Relaxed structures: Y2Pt2In

In Y2Pt2In, every Y atom was replaced by La, Er or Lu. Each began in the structure of Y2Pt2In, and the atoms and the lattice relaxed within its symmetry.

Y2Pt2In (P4/mbm), relaxed in PBEsol (our DFT code):
{"group": "P4/mbm", "cell": {"a": 7.696, "c": 3.608}, "sites": [["In", "2b", 0, 0, 0.5], ["Pt", "4h", 0.1299, 0.3701, 0.5], ["Y", "4g", 0.1702, 0.6702, 0]]}

Y2Pt2In (P4/mbm), relaxed in optB88-vdW (VASP):
{"group": "P4/mbm", "cell": {"a": 7.81, "c": 3.637}, "sites": [["In", "2b", 0, 0, 0.5], ["Pt", "4h", 0.1306, 0.3694, 0.5], ["Y", "4g", 0.1693, 0.6693, 0]]}

Y2Pt2In (P4/mbm), relaxed in rMS-RPBEl (VASP):
{"group": "P4/mbm", "cell": {"a": 7.765, "c": 3.657}, "sites": [["In", "2b", 0, 0, 0.5], ["Pt", "4h", 0.1289, 0.3711, 0.5], ["Y", "4g", 0.1706, 0.6706, 0]]}

La2Pt2In (P4/mbm), relaxed in PBEsol (our DFT code):
{"group": "P4/mbm", "cell": {"a": 7.845, "c": 3.88}, "sites": [["In", "2b", 0, 0, 0.5], ["La", "4g", 0.1723, 0.6723, 0], ["Pt", "4h", 0.1311, 0.3689, 0.5]]}

Er2Pt2In (P4/mbm), spin-polarized, relaxed in r2SCAN (our DFT code):
{"group": "P4/mbm", "cell": {"a": 7.717, "c": 3.616}, "sites": [["Er", "4g", 0.1689, 0.6689, 0], ["In", "2b", 0, 0, 0.5], ["Pt", "4h", 0.1312, 0.3688, 0.5]]}

Lu2Pt2In (P4/mbm), relaxed in optB88-vdW (VASP):
{"group": "P4/mbm", "cell": {"a": 7.744, "c": 3.531}, "sites": [["In", "2b", 0, 0, 0.5], ["Lu", "4g", 0.1664, 0.6664, 0], ["Pt", "4h", 0.1321, 0.3679, 0.5]]}

Lu2Pt2In (P4/mbm), relaxed in rMS-RPBEl (VASP):
{"group": "P4/mbm", "cell": {"a": 7.681, "c": 3.531}, "sites": [["In", "2b", 0, 0, 0.5], ["Lu", "4g", 0.1713, 0.6713, 0], ["Pt", "4h", 0.1288, 0.3712, 0.5]]}

Lu2Pt2In (P4/mbm), relaxed in r2SCAN (our DFT code):
{"group": "P4/mbm", "cell": {"a": 7.686, "c": 3.523}, "sites": [["In", "2b", 0, 0, 0.5], ["Lu", "4g", 0.1671, 0.6671, 0], ["Pt", "4h", 0.1316, 0.3684, 0.5]]}

Lu2Pt2In (P4/mbm), relaxed in HSE06 (our DFT code):
{"group": "P4/mbm", "cell": {"a": 7.722, "c": 3.54}, "sites": [["In", "2b", 0, 0, 0.5], ["Lu", "4g", 0.1673, 0.6673, 0], ["Pt", "4h", 0.131, 0.369, 0.5]]}

Lu2Pt2In (P4/mbm), held on the lattice of Y2Pt2In, relaxed in PBEsol (our DFT code):
{"group": "P4/mbm", "cell": {"a": 7.695, "c": 3.608}, "sites": [["In", "2b", 0, 0, 0.5], ["Lu", "4g", 0.1669, 0.6669, 0], ["Pt", "4h", 0.1313, 0.3687, 0.5]]}

Lu2Pt2In (P4/mbm), held on the lattice of Y2Pt2In, relaxed in r2SCAN (our DFT code):
{"group": "P4/mbm", "cell": {"a": 7.766, "c": 3.643}, "sites": [["In", "2b", 0, 0, 0.5], ["Lu", "4g", 0.1666, 0.6666, 0], ["Pt", "4h", 0.1317, 0.3683, 0.5]]}
